Relaxed point defects in InAlN2 (P3m1)

Each is one defect in a periodic cell, named by the atoms that it adds and removes. Nearby atoms may have rearranged, and its site needn't be the most stable one. Unless it was free, the lattice is the bulk crystal's, which may come from another functional.

One N vacancy (Al18In18N35, charge -3), loosely relaxed in r2SCAN+rVV10:
71
Lattice="9.901 0 0 4.9505 8.5745 0 0 0 10.8929" pbc="T T T"
In 13.193 5.721 0.031
N 8.176 2.908 2.062
N 6.571 5.73 2.142
N 3.308 0.001 2.165
N 6.602 0.012 2.184
N 9.897 0.054 2.176
N 4.924 2.873 2.156
N 11.519 2.855 2.154
N 9.897 5.721 2.172
N 13.181 5.737 2.224
Al 9.812 1.979 2.629
Al 3.284 1.91 2.692
Al 6.576 1.925 2.689
Al 11.533 4.742 2.743
Al 4.938 4.776 2.715
Al 8.222 4.796 2.681
Al 6.597 7.634 2.693
Al 9.906 7.625 2.712
Al 13.223 7.667 2.748
N 3.316 1.916 4.532
N 6.626 1.94 4.549
N 8.232 4.777 4.527
N 6.626 7.577 4.525
N 11.548 4.651 4.609
N 4.929 4.774 4.561
N 9.948 7.616 4.565
N 13.316 7.705 4.614
In 8.509 2.755 5.134
In 6.641 0.029 5.425
In 4.958 2.868 5.419
In 6.597 5.7 5.429
In 9.897 5.688 5.415
In 13.182 5.736 5.422
In 8.253 8.567 5.414
In 0.16 0.166 5.483
In 1.53 2.646 5.465
N 8.263 2.835 7.502
N 4.953 2.852 7.596
N 3.294 5.703 7.61
N 6.593 5.691 7.606
N 9.909 5.708 7.6
N 8.257 8.561 7.62
N 11.552 8.556 7.6
N 1.686 2.884 7.691
N 4.931 8.493 7.711
Al 6.625 1.903 8.084
Al 9.913 1.879 8.092
Al 8.258 4.725 8.08
Al 4.943 4.753 8.141
Al 9.903 7.612 8.143
Al 3.304 1.903 8.156
Al 11.561 4.756 8.159
Al 6.595 7.598 8.16
Al 13.201 7.595 8.167
N 6.588 1.898 9.942
N 8.252 4.771 9.935
N 3.312 1.899 10.015
N 9.892 1.902 9.965
N 4.925 4.77 9.997
N 11.554 4.782 10.021
N 6.618 7.613 10.015
N 9.912 7.616 9.998
N 13.176 7.608 10.027
In 8.234 2.865 10.792
In 11.541 2.853 10.839
In 4.949 8.574 10.85
In 6.595 0.016 10.879
In 4.964 2.86 10.86
In 6.603 5.698 10.85
In 9.886 5.711 10.867
In 8.264 8.567 10.874

One N vacancy (Al18In18N35, charge +1), loosely relaxed in r2SCAN+rVV10:
71
Lattice="9.901 0 0 4.9505 8.5745 0 0 0 10.8929" pbc="T T T"
N 9.9 0.013 2.157
N 4.949 2.845 2.17
N 8.266 2.844 2.155
N 11.536 2.844 2.151
N 6.605 5.713 2.169
N 9.9 5.71 2.162
N 13.193 5.714 2.171
N 8.249 8.569 2.16
N 11.552 8.57 2.16
Al 9.902 1.903 2.395
Al 3.303 1.891 2.705
Al 6.599 1.891 2.706
Al 4.952 4.76 2.711
Al 8.259 4.768 2.709
Al 11.544 4.767 2.707
Al 6.613 7.62 2.71
Al 9.902 7.62 2.697
Al 13.19 7.622 2.71
N 3.256 1.914 4.571
N 6.649 1.912 4.57
N 8.266 4.717 4.567
N 11.54 4.717 4.57
N 4.952 4.76 4.56
N 9.904 7.621 4.553
N 6.571 7.652 4.569
N 13.233 7.654 4.573
In 9.903 0.127 5.404
In 8.367 2.791 5.405
In 11.442 2.793 5.406
In 4.953 2.858 5.423
In 3.306 5.713 5.425
In 6.602 5.713 5.425
In 9.901 5.721 5.435
In 8.256 8.568 5.436
In 11.548 8.569 5.44
N 0.002 0.003 7.596
N 1.648 2.853 7.599
N 4.952 2.855 7.595
N 8.257 2.853 7.599
N 3.302 5.714 7.597
N 6.601 5.712 7.598
N 9.902 5.716 7.604
N 8.256 8.569 7.603
N 11.549 8.57 7.605
Al 3.308 1.903 8.132
Al 6.601 1.905 8.135
Al 4.954 4.762 8.146
Al 8.252 4.766 8.135
Al 11.556 4.766 8.136
Al 6.607 7.617 8.132
Al 13.202 7.618 8.134
Al 9.904 1.905 8.151
Al 9.904 7.62 8.154
N 3.314 1.9 9.993
N 6.598 1.902 9.997
N 9.907 1.906 10.018
N 4.955 4.763 10.009
N 8.256 4.776 9.998
N 11.557 4.776 9.998
N 6.613 7.617 9.995
N 9.907 7.622 10.011
N 13.201 7.618 9.997
In 1.674 2.869 10.821
In 8.24 2.871 10.824
In 4.957 8.556 10.826
In 3.306 0 10.867
In 6.606 0 10.866
In 4.955 2.857 10.87
In 3.306 5.719 10.872
In 6.605 5.718 10.871
In 9.907 5.719 10.869

One Al vacancy (Al17In18N36, charge -3), loosely relaxed in r2SCAN+rVV10:
71
Lattice="9.901 0 0 4.9505 8.5745 0 0 0 10.8929" pbc="T T T"
In 9.905 0.018 0.032
In 4.956 2.855 0.016
In 8.268 2.854 0.032
In 11.544 2.855 0.032
In 6.61 5.722 0.016
In 13.202 5.722 0.016
N 1.944 3.027 2.058
N 7.937 3.04 2.052
N 4.95 8.207 2.052
N 4.947 2.841 2.173
N 6.61 5.72 2.173
N 9.9 5.721 2.156
N 13.186 5.719 2.174
N 8.256 8.569 2.157
N 11.541 8.568 2.157
Al 3.293 1.943 2.679
Al 6.603 1.945 2.677
Al 8.221 4.742 2.678
Al 11.58 4.738 2.679
Al 4.952 4.764 2.682
Al 6.567 7.605 2.678
Al 9.901 7.621 2.69
Al 13.236 7.603 2.678
N 4.954 4.764 4.549
N 3.323 1.904 4.553
N 6.585 1.903 4.552
N 9.905 1.904 4.577
N 8.246 4.78 4.553
N 11.562 4.781 4.554
N 6.614 7.607 4.553
N 9.903 7.622 4.555
N 13.192 7.607 4.553
In 3.294 0.005 5.404
In 6.611 0.005 5.403
In 9.904 0.032 5.357
In 8.282 2.841 5.353
In 11.526 2.841 5.356
In 4.955 2.862 5.415
In 3.307 5.715 5.415
In 6.601 5.715 5.415
In 9.903 5.707 5.403
N 1.663 2.864 7.596
N 4.948 2.862 7.598
N 8.234 2.863 7.594
N 3.305 5.71 7.598
N 6.593 5.71 7.597
N 9.899 5.717 7.592
N 4.948 8.556 7.596
N 8.252 8.571 7.593
N 11.546 8.57 7.592
Al 3.296 1.914 8.147
Al 6.606 1.914 8.145
Al 9.901 1.905 8.127
Al 8.246 4.754 8.145
Al 11.557 4.754 8.146
Al 6.59 7.622 8.145
Al 13.211 7.622 8.146
Al 4.951 4.763 8.16
Al 9.901 7.622 8.15
N 3.31 1.909 9.989
N 6.599 1.908 9.988
N 9.906 1.908 9.986
N 4.955 4.765 10.014
N 8.252 4.769 9.987
N 11.561 4.77 9.988
N 6.606 7.619 9.988
N 9.904 7.623 10.004
N 13.203 7.619 9.988
In 3.292 0.009 10.876
In 6.616 0.009 10.875
In 9.906 5.704 10.875

One Al vacancy (Al17In18N36, charge -2, atomic moments summing to 0.7 μB), loosely relaxed in r2SCAN+rVV10:
71
Lattice="9.901 0 0 4.9505 8.5745 0 0 0 10.8929" pbc="T T T"
In 9.901 0.008 0.015
In 8.255 2.855 0.008
In 6.614 5.721 0.007
N 7.916 3.037 2.042
N 4.939 8.194 2.048
N 1.99 3.052 2.054
N 4.919 2.85 2.152
N 6.599 5.714 2.168
N 9.886 5.712 2.157
N 13.18 5.691 2.155
N 8.243 8.56 2.157
N 11.528 8.56 2.154
Al 3.335 1.881 2.716
Al 6.595 1.922 2.679
Al 4.953 4.765 2.685
Al 8.201 4.75 2.684
Al 11.554 4.806 2.714
Al 6.559 7.588 2.685
Al 9.891 7.613 2.699
Al 13.219 7.604 2.68
N 6.587 1.902 4.545
N 4.948 4.76 4.547
N 13.194 7.611 4.548
N 3.323 1.9 4.567
N 9.945 1.932 4.59
N 8.244 4.779 4.552
N 11.561 4.783 4.566
N 6.611 7.607 4.554
N 9.899 7.619 4.558
In 9.905 0.048 5.347
In 8.292 2.838 5.347
In 6.608 0.004 5.405
In 4.962 2.863 5.427
In 11.548 2.855 5.413
In 3.311 5.723 5.428
In 6.597 5.714 5.421
In 9.896 5.707 5.418
In 8.242 8.572 5.42
N 1.67 2.868 7.627
N 4.951 2.863 7.603
N 8.236 2.863 7.59
N 3.306 5.713 7.604
N 6.594 5.711 7.598
N 9.901 5.716 7.599
N 4.949 8.557 7.592
N 8.252 8.571 7.601
N 11.545 8.57 7.587
Al 3.304 1.911 8.149
Al 6.611 1.91 8.134
Al 9.901 1.904 8.109
Al 8.248 4.754 8.143
Al 11.559 4.763 8.15
Al 6.591 7.624 8.146
Al 9.903 7.622 8.147
Al 13.211 7.629 8.137
Al 4.955 4.766 8.158
N 3.317 1.908 10
N 6.602 1.899 9.979
N 9.902 1.906 9.984
N 4.959 4.767 10.013
N 8.254 4.768 9.987
N 11.564 4.775 10.001
N 6.608 7.621 9.991
N 9.905 7.622 10.002
N 13.198 7.627 9.981
In 3.298 0.003 10.871
In 6.61 0.007 10.872
In 4.973 2.857 10.883
In 11.544 2.853 10.853
In 3.312 5.735 10.885
In 9.901 5.709 10.87

One In vacancy (Al18In17N36, charge -3), loosely relaxed in r2SCAN+rVV10:
71
Lattice="9.901 0 0 4.9505 8.5745 0 0 0 10.8929" pbc="T T T"
N 9.897 5.712 2.141
N 3.3 0.005 2.152
N 6.592 0.003 2.151
N 1.656 2.854 2.153
N 4.948 2.856 2.167
N 8.241 2.851 2.152
N 3.3 5.706 2.152
N 6.592 5.707 2.151
N 14.847 8.57 2.342
Al 9.899 1.844 2.672
Al 3.291 1.9 2.681
Al 6.609 1.898 2.68
Al 4.95 4.775 2.681
Al 8.241 4.757 2.666
Al 11.556 4.757 2.67
Al 9.899 7.629 2.669
Al 13.25 7.648 2.671
Al 6.549 7.652 2.671
N 3.305 1.908 4.546
N 6.602 1.906 4.545
N 4.952 4.765 4.546
N 8.252 4.764 4.537
N 11.549 4.766 4.54
N 9.902 7.618 4.539
N 9.904 1.945 4.557
N 6.637 7.604 4.555
N 13.169 7.603 4.555
In 0.002 0 5.336
In 3.307 0.001 5.423
In 1.654 2.863 5.423
In 4.954 2.86 5.414
In 8.253 2.862 5.423
In 6.606 5.716 5.423
In 9.9 5.715 5.419
In 13.199 5.715 5.422
In 11.548 8.574 5.42
N 14.847 8.572 7.508
N 3.309 0.015 7.587
N 6.583 0.012 7.583
N 1.666 2.859 7.587
N 4.949 2.858 7.587
N 8.229 2.859 7.588
N 3.302 5.695 7.586
N 6.591 5.697 7.588
N 9.896 5.714 7.61
Al 3.304 1.909 8.157
Al 6.597 1.906 8.156
Al 9.903 1.866 8.17
Al 4.949 4.762 8.157
Al 8.236 4.755 8.179
Al 11.563 4.755 8.177
Al 6.567 7.644 8.168
Al 9.898 7.637 8.176
Al 13.228 7.64 8.167
N 9.914 1.834 9.967
N 3.327 1.921 10
N 6.587 1.914 9.999
N 4.952 4.748 10
N 8.223 4.743 10.032
N 11.58 4.745 10.029
N 13.234 7.644 9.96
N 6.554 7.66 9.964
N 9.898 7.654 10.028
In 8.324 2.766 10.838
In 11.492 2.774 10.841
In 9.901 5.716 10.833
In 6.563 5.821 10.838
In 13.242 5.816 10.842
In 8.148 8.566 10.841
In 11.651 8.56 10.842
In 4.96 2.864 10.881

One In vacancy (Al18In17N36, charge -2, atomic moments summing to 0.7 μB), loosely relaxed in r2SCAN+rVV10:
71
Lattice="9.901 0 0 4.9505 8.5745 0 0 0 10.8929" pbc="T T T"
N 3.298 0.002 2.146
N 1.652 2.854 2.145
N 8.238 2.854 2.15
N 9.898 5.714 2.145
N 6.596 0.002 2.153
N 4.946 2.854 2.167
N 3.3 5.71 2.155
N 6.592 5.706 2.151
N 14.843 8.567 2.325
Al 9.897 1.844 2.669
Al 3.289 1.899 2.684
Al 6.608 1.904 2.688
Al 4.953 4.77 2.689
Al 8.242 4.757 2.674
Al 11.552 4.755 2.676
Al 6.546 7.649 2.671
Al 9.895 7.627 2.675
Al 13.251 7.649 2.687
N 3.302 1.906 4.548
N 8.254 4.765 4.541
N 11.552 4.765 4.543
N 9.903 7.621 4.543
N 6.601 1.905 4.551
N 9.904 1.947 4.551
N 4.951 4.763 4.551
N 6.639 7.603 4.553
N 13.169 7.602 4.565
In 0.007 0.004 5.32
In 3.307 0.001 5.422
In 6.596 0.001 5.421
In 1.653 2.862 5.422
In 4.951 2.858 5.415
In 8.253 2.863 5.419
In 3.299 5.711 5.422
In 6.607 5.715 5.419
In 9.901 5.716 5.415
N 0.005 0.004 7.502
N 3.309 0.007 7.595
N 6.595 0.007 7.598
N 1.662 2.862 7.592
N 4.946 2.855 7.592
N 8.233 2.86 7.587
N 3.304 5.707 7.597
N 6.593 5.701 7.588
N 9.901 5.717 7.609
Al 6.568 7.638 8.148
Al 13.249 7.649 8.094
Al 3.3 1.907 8.156
Al 6.599 1.913 8.153
Al 9.899 1.874 8.156
Al 4.955 4.759 8.154
Al 8.241 4.759 8.165
Al 11.561 4.759 8.166
Al 9.901 7.634 8.165
N 13.227 7.634 9.937
N 9.891 1.821 9.965
N 3.313 1.914 10.003
N 6.591 1.922 10
N 4.959 4.746 10.001
N 8.235 4.755 10.022
N 11.588 4.764 10.03
N 6.531 7.646 9.962
N 9.919 7.655 10.031
In 8.318 2.791 10.847
In 11.481 2.769 10.844
In 8.14 8.565 10.848
In 6.683 0.025 10.871
In 4.949 2.857 10.885
In 9.9 5.716 10.851
In 3.359 5.771 10.872
In 6.576 5.798 10.851

One interstitial N atom (Al18In18N37, charge +1, atomic moments summing to 1.4 μB), loosely relaxed in r2SCAN+rVV10:
73
Lattice="9.901 0 0 4.9505 8.5745 0 0 0 10.8929" pbc="T T T"
N 9.22 0.119 1.971
N 0.631 0.174 1.991
N 3.378 0.009 2.161
N 6.484 0.006 2.162
N 4.94 2.886 2.157
N 8.233 2.894 2.156
N 11.56 2.908 2.157
N 6.612 5.716 2.16
N 9.884 5.718 2.164
N 13.156 5.711 2.161
Al 3.312 1.92 2.708
Al 6.571 1.914 2.708
Al 9.906 2.113 2.729
Al 4.937 4.782 2.711
Al 8.248 4.768 2.708
Al 11.529 4.77 2.711
Al 9.882 7.624 2.714
Al 6.867 7.529 2.755
Al 12.892 7.517 2.763
N 9.893 1.901 4.545
N 3.295 1.909 4.559
N 6.588 1.909 4.558
N 4.94 4.773 4.558
N 8.247 4.763 4.559
N 11.532 4.764 4.562
N 6.613 7.611 4.566
N 9.888 7.61 4.569
N 13.162 7.609 4.571
In 3.307 0.016 5.445
In 6.568 0.015 5.446
In 1.65 2.859 5.43
In 4.941 2.868 5.435
In 8.235 2.858 5.426
In 6.594 5.7 5.438
In 9.889 5.715 5.447
In 13.188 5.697 5.44
In 14.839 8.56 5.397
N 3.29 0.001 7.604
N 6.572 0.002 7.603
N 4.933 2.855 7.614
N 8.228 2.859 7.595
N 11.539 2.859 7.598
N 6.586 5.704 7.6
N 9.884 5.711 7.614
N 13.182 5.703 7.601
N 14.832 8.569 7.597
Al 9.885 1.939 8.108
Al 6.615 7.603 8.106
Al 13.153 7.603 8.105
Al 3.287 1.905 8.155
Al 6.584 1.905 8.155
Al 4.936 4.762 8.152
Al 8.238 4.763 8.152
Al 11.534 4.763 8.154
Al 9.884 7.618 8.156
N 3.286 1.902 10.014
N 6.593 1.902 10.014
N 9.89 1.966 9.969
N 4.938 4.772 10.011
N 8.24 4.766 10.006
N 11.538 4.766 10.008
N 6.637 7.595 9.967
N 9.887 7.621 10.006
N 13.135 7.595 9.965
In 9.886 0.001 10.527
In 3.299 0.001 10.88
In 6.573 0.001 10.88
In 4.94 2.863 10.871
In 8.232 2.869 10.871
In 11.549 2.869 10.872
In 6.593 5.71 10.87
In 9.889 5.72 10.87
In 13.186 5.711 10.872

One interstitial N atom (Al18In18N37, charge +3), loosely relaxed in r2SCAN+rVV10:
73
Lattice="9.901 0 0 4.9505 8.5745 0 0 0 10.8929" pbc="T T T"
N 5.439 8.349 1.956
N 4.926 2.865 2.149
N 8.206 2.907 2.147
N 6.629 5.661 2.149
N 8.315 8.562 2.15
N 6.536 0.006 2.152
N 11.534 2.875 2.158
N 9.896 5.711 2.155
N 13.174 5.714 2.161
N 9.428 0.248 2.385
Al 3.309 1.911 2.709
Al 6.554 1.929 2.711
Al 4.944 4.748 2.713
Al 8.259 4.768 2.699
Al 11.544 4.767 2.697
Al 9.904 7.613 2.7
Al 9.856 2.345 2.822
Al 7.003 7.388 2.784
Al 12.8 7.44 2.829
N 8.271 4.765 4.546
N 11.55 4.766 4.549
N 6.604 7.617 4.544
N 3.304 1.903 4.553
N 6.596 1.912 4.556
N 9.897 1.905 4.579
N 4.954 4.763 4.557
N 9.915 7.608 4.553
N 13.192 7.624 4.588
In 3.328 0.014 5.434
In 1.69 2.869 5.444
In 4.947 2.861 5.443
In 3.312 5.679 5.45
In 6.604 5.687 5.436
In 6.57 0.036 5.461
In 8.215 2.871 5.454
In 9.911 5.714 5.452
In 4.966 8.566 5.456
N 1.654 2.865 7.592
N 4.947 2.855 7.609
N 8.24 2.864 7.599
N 3.293 5.702 7.597
N 6.608 5.698 7.587
N 9.902 5.711 7.609
N 4.956 8.568 7.648
N 8.267 8.568 7.585
N 11.539 8.574 7.603
Al 3.307 1.905 8.142
Al 9.902 1.992 8.096
Al 4.952 4.756 8.145
Al 8.261 4.766 8.148
Al 6.685 7.572 8.089
Al 9.905 7.612 8.15
Al 13.133 7.579 8.101
Al 6.593 1.91 8.151
Al 11.548 4.766 8.153
N 3.292 1.898 10
N 6.602 1.905 10.009
N 9.902 2 9.969
N 4.953 4.77 10.003
N 8.264 4.763 10
N 11.562 4.764 10.007
N 6.71 7.559 9.961
N 9.915 7.619 10.001
N 13.14 7.582 9.975
In 4.982 8.572 10.236
In 3.337 0.009 10.863
In 6.593 0.011 10.861
In 1.669 2.868 10.865
In 4.944 2.859 10.854
In 8.233 2.87 10.856
In 3.307 5.702 10.868
In 6.609 5.684 10.858
In 9.91 5.718 10.853

One interstitial N atom (Al18In18N37, charge -1), loosely relaxed in r2SCAN+rVV10:
73
Lattice="9.901 0 0 4.9505 8.5745 0 0 0 10.8929" pbc="T T T"
In 8.25 2.842 0.008
In 11.529 2.84 0.013
In 8.213 8.564 0.016
In 11.574 8.565 0.02
N 0.783 0.273 1.907
N 9.093 0.259 1.921
N 3.412 0.019 2.176
N 6.461 0.017 2.179
N 4.937 2.891 2.161
N 8.207 2.958 2.161
N 11.565 2.956 2.165
N 6.601 5.73 2.174
N 9.882 5.738 2.171
N 13.16 5.723 2.172
Al 9.883 1.887 2.62
Al 3.279 1.923 2.694
Al 6.595 1.921 2.693
Al 4.933 4.791 2.705
Al 8.242 4.782 2.708
Al 11.527 4.781 2.708
Al 6.784 7.605 2.716
Al 9.886 7.63 2.725
Al 12.989 7.597 2.722
N 9.888 1.89 4.502
N 3.291 1.909 4.556
N 6.585 1.909 4.555
N 4.936 4.764 4.562
N 8.25 4.773 4.57
N 11.523 4.773 4.57
N 6.617 7.595 4.568
N 9.887 7.611 4.588
N 13.153 7.589 4.575
In 3.294 0.012 5.434
In 6.58 0.013 5.436
In 8.253 2.848 5.39
In 11.523 2.849 5.389
In 4.939 2.858 5.43
In 6.59 5.698 5.434
In 13.183 5.695 5.438
In 14.833 8.56 5.353
In 9.887 5.718 5.463
N 4.933 2.844 7.614
N 8.23 2.851 7.577
N 11.538 2.85 7.577
N 3.286 5.688 7.604
N 6.583 5.69 7.6
N 9.885 5.707 7.632
N 8.24 8.568 7.602
N 11.529 8.568 7.603
N 14.835 8.561 7.559
Al 9.886 1.911 8.114
Al 6.595 7.603 8.116
Al 13.179 7.603 8.117
Al 3.278 1.895 8.159
Al 6.593 1.895 8.158
Al 8.235 4.748 8.163
Al 11.54 4.747 8.165
Al 4.937 4.751 8.163
Al 9.888 7.622 8.176
N 3.279 1.894 10.014
N 6.599 1.893 10.012
N 9.89 1.942 9.951
N 4.94 4.753 10.019
N 8.239 4.753 10.013
N 11.543 4.75 10.015
N 6.616 7.589 9.95
N 9.893 7.638 10.026
N 13.171 7.591 9.953
In 9.894 0.01 10.753
In 4.94 2.838 10.88
In 6.593 5.719 10.883
In 9.891 5.72 10.874
In 13.188 5.719 10.883

One interstitial N atom (Al18In18N37, charge -3), loosely relaxed in r2SCAN+rVV10:
73
Lattice="9.901 0 0 4.9505 8.5745 0 0 0 10.8929" pbc="T T T"
In 0.062 0.034 0.082
In 3.246 0.034 0.086
In 1.656 2.792 0.089
N 1.648 0.955 1.405
N 8.256 2.85 2.118
N 4.942 2.851 2.118
N 6.598 5.724 2.119
N 9.917 5.723 2.172
N 13.182 5.725 2.172
N 11.55 8.552 2.173
N 11.559 3.174 2.28
N 8.529 8.419 2.271
N 14.576 8.414 2.272
Al 3.127 1.805 2.539
Al 10.091 1.794 2.539
Al 6.598 7.837 2.536
Al 6.602 1.886 2.656
Al 4.935 4.773 2.655
Al 8.267 4.772 2.654
Al 11.551 4.883 2.768
Al 10.003 7.56 2.768
Al 13.099 7.561 2.77
N 3.287 1.893 4.463
N 6.605 1.892 4.526
N 9.93 1.891 4.461
N 4.942 4.773 4.525
N 8.265 4.771 4.524
N 6.605 7.652 4.457
N 11.552 4.839 4.639
N 9.965 7.584 4.639
N 13.142 7.586 4.641
In 4.929 2.846 5.335
In 8.284 2.844 5.33
In 1.658 2.87 5.32
In 6.604 5.752 5.33
In 8.263 8.571 5.325
In 14.847 8.569 5.325
In 6.602 0.023 5.489
In 3.323 5.705 5.491
In 9.882 5.705 5.493
N 4.958 2.861 7.539
N 8.242 2.86 7.536
N 11.55 2.86 7.537
N 6.599 5.705 7.536
N 8.254 8.57 7.539
N 14.845 8.569 7.539
N 6.599 0.006 7.644
N 3.306 5.71 7.646
N 9.893 5.71 7.647
Al 3.298 1.904 8.107
Al 6.602 1.915 8.137
Al 9.905 1.904 8.108
Al 4.959 4.759 8.137
Al 8.244 4.758 8.137
Al 6.601 7.624 8.107
Al 11.554 4.736 8.174
Al 9.88 7.635 8.174
Al 13.222 7.634 8.175
N 3.321 1.914 9.931
N 9.891 1.916 9.93
N 6.604 7.604 9.928
N 6.607 1.906 9.986
N 11.557 4.73 10.02
N 4.955 4.765 9.986
N 8.255 4.764 9.985
N 9.878 7.64 10.02
N 13.231 7.638 10.02
In 4.938 2.849 10.852
In 8.275 2.848 10.854
In 6.605 5.738 10.854
In 9.913 5.722 10.883
In 13.199 5.721 10.887
In 11.554 8.568 10.888

One interstitial N atom (Al18In18N37, charge +2, atomic moments summing to 0.6 μB), loosely relaxed in r2SCAN+rVV10:
73
Lattice="9.901 0 0 4.9505 8.5745 0 0 0 10.8929" pbc="T T T"
N 5.447 8.25 1.784
N 6.511 0.012 2.157
N 4.917 2.873 2.157
N 8.2 2.903 2.162
N 11.515 2.855 2.173
N 6.641 5.653 2.161
N 9.896 5.71 2.161
N 13.17 5.725 2.166
N 8.317 8.562 2.157
N 9.387 0.257 2.271
Al 3.294 1.904 2.711
Al 6.553 1.926 2.708
Al 4.944 4.764 2.71
Al 8.261 4.755 2.706
Al 11.539 4.761 2.704
Al 6.92 7.44 2.743
Al 9.902 7.617 2.704
Al 9.829 2.176 2.799
Al 12.9 7.529 2.766
N 6.616 7.621 4.537
N 3.299 1.91 4.559
N 6.593 1.918 4.56
N 9.896 1.941 4.608
N 4.951 4.771 4.559
N 8.268 4.772 4.558
N 11.556 4.781 4.556
N 9.914 7.611 4.562
N 13.185 7.631 4.569
In 0.014 0.01 5.414
In 3.324 0.017 5.432
In 1.674 2.881 5.447
In 4.944 2.869 5.445
In 3.311 5.708 5.443
In 6.605 5.706 5.43
In 6.581 0.033 5.453
In 8.22 2.879 5.462
In 9.91 5.717 5.456
N 3.32 0.001 7.585
N 6.594 0.004 7.602
N 1.658 2.864 7.603
N 4.947 2.858 7.618
N 8.241 2.86 7.611
N 3.298 5.707 7.6
N 6.609 5.695 7.585
N 9.903 5.711 7.617
N 4.961 8.563 7.614
Al 9.905 1.957 8.102
Al 6.669 7.582 8.079
Al 13.159 7.595 8.105
Al 3.302 1.906 8.154
Al 6.596 1.911 8.16
Al 4.955 4.763 8.152
Al 8.258 4.761 8.156
Al 11.552 4.761 8.158
Al 9.907 7.616 8.151
N 6.72 7.556 9.936
N 3.291 1.9 10.014
N 6.601 1.91 10.017
N 9.903 1.959 9.97
N 4.956 4.778 10.012
N 8.267 4.751 10.008
N 11.561 4.758 10.014
N 9.923 7.62 10.002
N 13.157 7.596 9.973
In 5.005 8.546 10.381
In 3.337 0.002 10.872
In 6.603 0.012 10.874
In 1.654 2.86 10.883
In 4.944 2.866 10.869
In 8.249 2.856 10.876
In 3.303 5.712 10.878
In 6.62 5.692 10.876
In 9.91 5.718 10.865

One interstitial N atom (Al18In18N37, charge -2, atomic moments summing to 0.8 μB), loosely relaxed in r2SCAN+rVV10:
73
Lattice="9.901 0 0 4.9505 8.5745 0 0 0 10.8929" pbc="T T T"
In 14.837 8.565 0.004
In 3.226 0.017 0.055
In 1.631 2.78 0.056
N 1.441 0.809 1.437
N 5.009 2.893 2.143
N 8.296 2.864 2.12
N 6.626 5.759 2.121
N 11.673 3.088 2.22
N 9.933 5.733 2.163
N 13.192 5.716 2.166
N 8.524 8.57 2.221
N 11.546 8.565 2.166
N 14.544 8.421 2.26
Al 10.066 1.804 2.567
Al 6.6 7.81 2.569
Al 3.31 1.91 2.653
Al 6.648 1.899 2.669
Al 4.968 4.808 2.67
Al 8.283 4.783 2.658
Al 11.577 4.832 2.737
Al 9.977 7.608 2.739
Al 13.069 7.546 2.754
N 3.342 1.928 4.535
N 6.632 1.901 4.534
N 9.955 1.896 4.465
N 4.963 4.79 4.535
N 8.272 4.776 4.522
N 6.619 7.673 4.463
N 11.556 4.805 4.603
N 9.941 7.6 4.605
N 13.138 7.583 4.62
In 8.308 2.853 5.34
In 6.625 5.767 5.341
In 14.838 8.568 5.325
In 3.316 0.014 5.361
In 1.671 2.861 5.362
In 4.99 2.879 5.388
In 6.593 0.023 5.472
In 3.318 5.696 5.473
In 9.9 5.712 5.463
N 8.238 2.854 7.539
N 6.593 5.704 7.539
N 14.83 8.56 7.536
N 6.585 0 7.631
N 1.646 2.851 7.557
N 4.952 2.858 7.577
N 3.294 5.7 7.631
N 9.892 5.709 7.625
N 8.244 8.571 7.556
Al 3.292 1.9 8.132
Al 6.6 1.908 8.143
Al 9.894 1.897 8.101
Al 4.953 4.76 8.143
Al 8.241 4.757 8.125
Al 6.59 7.617 8.1
Al 11.544 4.736 8.168
Al 9.875 7.627 8.167
Al 13.199 7.62 8.156
N 9.877 1.898 9.928
N 6.582 7.601 9.925
N 3.307 1.906 9.971
N 6.6 1.901 9.994
N 11.541 4.716 10.014
N 4.948 4.76 9.995
N 8.247 4.76 9.976
N 9.858 7.632 10.014
N 13.176 7.605 10.002
In 8.267 2.851 10.849
In 6.603 5.732 10.847
In 4.941 2.85 10.867
In 9.904 5.715 10.869
In 13.182 5.696 10.882
In 11.526 8.566 10.884

One interstitial Al atom (Al19In18N36, charge +3), loosely relaxed in r2SCAN+rVV10:
73
Lattice="9.901 0 0 4.9505 8.5745 0 0 0 10.8929" pbc="T T T"
N 6.597 0.005 2.145
N 5.013 2.894 2.083
N 8.185 2.894 2.085
N 6.599 5.639 2.086
N 3.304 5.709 2.145
N 9.892 5.709 2.145
N 0.067 0.037 2.18
N 3.219 0.042 2.184
N 1.648 2.765 2.182
Al 3.471 2.005 2.535
Al 9.729 2.001 2.538
Al 6.598 7.423 2.538
Al 6.6 1.903 2.659
Al 4.948 4.764 2.66
Al 8.253 4.764 2.659
Al 11.551 4.776 2.695
Al 9.911 7.615 2.695
Al 13.191 7.616 2.694
Al 1.657 0.955 3.692
N 3.171 1.829 4.448
N 10.037 1.825 4.447
N 6.6 7.78 4.448
N 6.603 1.903 4.519
N 4.951 4.766 4.52
N 8.258 4.766 4.518
N 11.552 4.771 4.541
N 9.908 7.617 4.54
N 13.197 7.618 4.541
In 6.603 -0.001 5.42
In 4.935 2.849 5.37
In 8.273 2.848 5.369
In 3.301 5.718 5.421
In 6.605 5.74 5.369
In 9.905 5.718 5.423
In 11.552 2.981 5.55
In 8.359 8.512 5.552
In 14.746 8.514 5.55
N 4.929 2.846 7.538
N 8.266 2.846 7.538
N 6.598 5.735 7.538
N 11.549 2.857 7.643
N 9.908 5.72 7.589
N 13.189 5.72 7.586
N 8.248 8.572 7.644
N 11.548 8.561 7.586
N 14.849 8.572 7.644
Al 6.6 1.892 8.09
Al 4.938 4.771 8.091
Al 8.262 4.77 8.092
Al 3.308 1.91 8.158
Al 9.892 1.911 8.157
Al 11.551 4.785 8.168
Al 6.6 7.611 8.159
Al 9.919 7.612 8.168
Al 13.182 7.611 8.167
N 6.604 1.89 9.94
N 4.94 4.773 9.941
N 8.266 4.771 9.943
N 3.307 1.908 10.01
N 9.901 1.908 10.008
N 11.554 4.764 10.019
N 6.603 7.618 10.01
N 9.903 7.623 10.019
N 13.203 7.622 10.017
In 0.004 0.002 10.841
In 3.299 0.002 10.842
In 1.653 2.855 10.841
In 4.982 2.875 10.774
In 8.227 2.872 10.776
In 6.603 5.687 10.777
In 6.603 0.01 10.855
In 3.311 5.713 10.855
In 9.896 5.714 10.854
